Relaxed surfaces of Sn5Ni12Au2Hg (Fmm2)

Miller indices refer to the conventional cell with roughly a = 5.2 Å, b = 48.8 Å, c = 9.1 Å. A slab's termination, or an adsorbate's site, needn't be the most stable one. Unless it was free, the lattice is the bulk crystal's, which may come from another functional.

A (010) slab (4 Au, 2 Hg, 24 Ni and 10 Sn atoms), relaxed in RPBE:
40
Lattice="5.3107 0 0 -2.6226 4.618 0 0 0 37.8567" pbc="T T F"
Hg -0.001 3.092 6.843
Au 2.658 1.544 7.954
Au -2.614 4.613 8.016
Ni 1.362 0.791 10.222
Ni 3.96 0.786 10.219
Ni 2.673 3.043 10.222
Sn 0.018 3.081 10.216
Ni 2.661 0.074 12.374
Ni 1.408 2.272 12.375
Ni 3.938 2.268 12.374
Sn -2.618 4.615 12.39
Ni 1.401 0.811 14.548
Ni 3.923 0.808 14.55
Ni 2.675 2.999 14.548
Sn 0.02 3.08 14.519
Sn -2.618 4.615 16.655
Ni 2.66 0.016 16.774
Ni 1.363 2.298 16.77
Ni 3.987 2.297 16.774
Sn 2.673 1.535 18.928
Sn 0.022 3.079 18.928
Ni 2.66 0.016 21.083
Ni 1.363 2.298 21.087
Ni 3.987 2.297 21.083
Sn -2.618 4.615 21.202
Ni 1.401 0.811 23.309
Ni 3.923 0.808 23.307
Ni 2.675 2.999 23.309
Sn 0.02 3.08 23.338
Ni 2.661 0.074 25.483
Ni 1.408 2.272 25.482
Ni 3.938 2.268 25.483
Sn -2.618 4.615 25.467
Ni 1.362 0.791 27.635
Ni 3.96 0.786 27.638
Ni 2.673 3.043 27.635
Sn 0.018 3.081 27.641
Au -2.614 4.613 29.84
Au 2.658 1.544 29.902
Hg -0.001 3.092 31.014

A (010) slab with O added as an adsorbate (4 Au, 2 Hg, 24 Ni, 1 O and 10 Sn atoms), relaxed in RPBE with the first 33 atoms held:
41
Lattice="5.3107 0 0 -2.6226 4.618 0 0 0 37.8567" pbc="T T F"
Hg -0.001 3.092 5.593
Au 2.658 1.544 6.704
Au -2.614 4.613 6.766
Ni 1.362 0.791 8.972
Ni 3.96 0.786 8.969
Ni 2.673 3.043 8.972
Sn 0.018 3.081 8.966
Ni 2.661 0.074 11.124
Ni 1.408 2.272 11.125
Ni 3.938 2.268 11.124
Sn -2.618 4.615 11.14
Ni 1.401 0.811 13.298
Ni 3.923 0.808 13.3
Ni 2.675 2.999 13.298
Sn 0.02 3.08 13.269
Sn -2.618 4.615 15.405
Ni 2.66 0.016 15.524
Ni 1.363 2.298 15.52
Ni 3.987 2.297 15.524
Sn 2.673 1.535 17.678
Sn 0.022 3.079 17.678
Ni 2.66 0.016 19.833
Ni 1.363 2.298 19.837
Ni 3.987 2.297 19.833
Sn -2.618 4.615 19.952
Ni 1.401 0.811 22.059
Ni 3.923 0.808 22.057
Ni 2.675 2.999 22.059
Sn 0.02 3.08 22.088
Ni 2.661 0.074 24.233
Ni 1.408 2.272 24.232
Ni 3.938 2.268 24.233
Sn -2.618 4.615 24.217
Ni 2.678 3.026 26.322
Ni 1.396 0.786 26.406
Ni 4.01 0.75 26.386
Sn -0.005 3.08 26.445
Au 1.667 2.134 28.647
Au -2.353 4.513 28.582
Hg 2.669 0.012 30.099
O 1.903 3.532 30.312

A (010) slab with O added as an adsorbate (4 Au, 2 Hg, 24 Ni, 1 O and 10 Sn atoms), relaxed in RPBE with the first 33 atoms held:
41
Lattice="5.3107 0 0 -2.6226 4.618 0 0 0 37.8567" pbc="T T F"
Hg -0.001 3.092 5.593
Au 2.658 1.544 6.704
Au -2.614 4.613 6.766
Ni 1.362 0.791 8.972
Ni 3.96 0.786 8.969
Ni 2.673 3.043 8.972
Sn 0.018 3.081 8.966
Ni 2.661 0.074 11.124
Ni 1.408 2.272 11.125
Ni 3.938 2.268 11.124
Sn -2.618 4.615 11.14
Ni 1.401 0.811 13.298
Ni 3.923 0.808 13.3
Ni 2.675 2.999 13.298
Sn 0.02 3.08 13.269
Sn -2.618 4.615 15.405
Ni 2.66 0.016 15.524
Ni 1.363 2.298 15.52
Ni 3.987 2.297 15.524
Sn 2.673 1.535 17.678
Sn 0.022 3.079 17.678
Ni 2.66 0.016 19.833
Ni 1.363 2.298 19.837
Ni 3.987 2.297 19.833
Sn -2.618 4.615 19.952
Ni 1.401 0.811 22.059
Ni 3.923 0.808 22.057
Ni 2.675 2.999 22.059
Sn 0.02 3.08 22.088
Ni 2.661 0.074 24.233
Ni 1.408 2.272 24.232
Ni 3.938 2.268 24.233
Sn -2.618 4.615 24.217
Ni 1.342 0.785 26.394
Ni 3.93 0.803 26.406
Sn 0.019 3.08 26.383
Ni 2.669 3.063 26.394
Au -2.616 4.614 28.57
Au 2.751 1.49 28.677
Hg -0.336 3.287 29.608
O 1.456 2.244 30.151

A (010) slab (4 Au, 2 Hg, 24 Ni and 10 Sn atoms), relaxed in RPBE with the first 33 atoms held:
40
Lattice="5.3107 0 0 -2.6226 4.618 0 0 0 37.8567" pbc="T T F"
Hg -0.001 3.092 5.593
Au 2.658 1.544 6.704
Au -2.614 4.613 6.766
Ni 1.362 0.791 8.972
Ni 3.96 0.786 8.969
Ni 2.673 3.043 8.972
Sn 0.018 3.081 8.966
Ni 2.661 0.074 11.124
Ni 1.408 2.272 11.125
Ni 3.938 2.268 11.124
Sn -2.618 4.615 11.14
Ni 1.401 0.811 13.298
Ni 3.923 0.808 13.3
Ni 2.675 2.999 13.298
Sn 0.02 3.08 13.269
Sn -2.618 4.615 15.405
Ni 2.66 0.016 15.524
Ni 1.363 2.298 15.52
Ni 3.987 2.297 15.524
Sn 2.673 1.535 17.678
Sn 0.022 3.079 17.678
Ni 2.66 0.016 19.833
Ni 1.363 2.298 19.837
Ni 3.987 2.297 19.833
Sn -2.618 4.615 19.952
Ni 1.401 0.811 22.059
Ni 3.923 0.808 22.057
Ni 2.675 2.999 22.059
Sn 0.02 3.08 22.088
Ni 2.661 0.074 24.233
Ni 1.408 2.272 24.232
Ni 3.938 2.268 24.233
Sn -2.618 4.615 24.217
Ni 1.38 0.793 26.365
Ni 3.988 0.773 26.37
Ni 2.678 3.018 26.361
Sn -0.004 3.084 26.441
Au -2.503 4.569 28.563
Au 1.6 2.18 28.724
Hg 0.2 4.484 30.015

A (010) slab with O2H added as an adsorbate (4 Au, 1 H, 2 Hg, 24 Ni, 2 O and 10 Sn atoms), relaxed in RPBE with the first 33 atoms held:
43
Lattice="5.3107 0 0 -2.6226 4.618 0 0 0 37.8567" pbc="T T F"
Hg -0.001 3.092 5.593
Au 2.658 1.544 6.704
Au -2.614 4.613 6.766
Ni 1.362 0.791 8.972
Ni 3.96 0.786 8.969
Ni 2.673 3.043 8.972
Sn 0.018 3.081 8.966
Ni 2.661 0.074 11.124
Ni 1.408 2.272 11.125
Ni 3.938 2.268 11.124
Sn -2.618 4.615 11.14
Ni 1.401 0.811 13.298
Ni 3.923 0.808 13.3
Ni 2.675 2.999 13.298
Sn 0.02 3.08 13.269
Sn -2.618 4.615 15.405
Ni 2.66 0.016 15.524
Ni 1.363 2.298 15.52
Ni 3.987 2.297 15.524
Sn 2.673 1.535 17.678
Sn 0.022 3.079 17.678
Ni 2.66 0.016 19.833
Ni 1.363 2.298 19.837
Ni 3.987 2.297 19.833
Sn -2.618 4.615 19.952
Ni 1.401 0.811 22.059
Ni 3.923 0.808 22.057
Ni 2.675 2.999 22.059
Sn 0.02 3.08 22.088
Ni 2.661 0.074 24.233
Ni 1.408 2.272 24.232
Ni 3.938 2.268 24.233
Sn -2.618 4.615 24.217
Ni 1.357 0.795 26.377
Ni 3.959 0.793 26.371
Ni 2.675 3.029 26.389
Sn 0.02 3.097 26.425
Au 2.678 4.559 28.545
Au 2.659 1.619 28.653
Hg -0.015 2.392 29.895
O 2.511 0.017 30.563
O 3.138 0.341 31.851
H 2.343 0.548 32.38
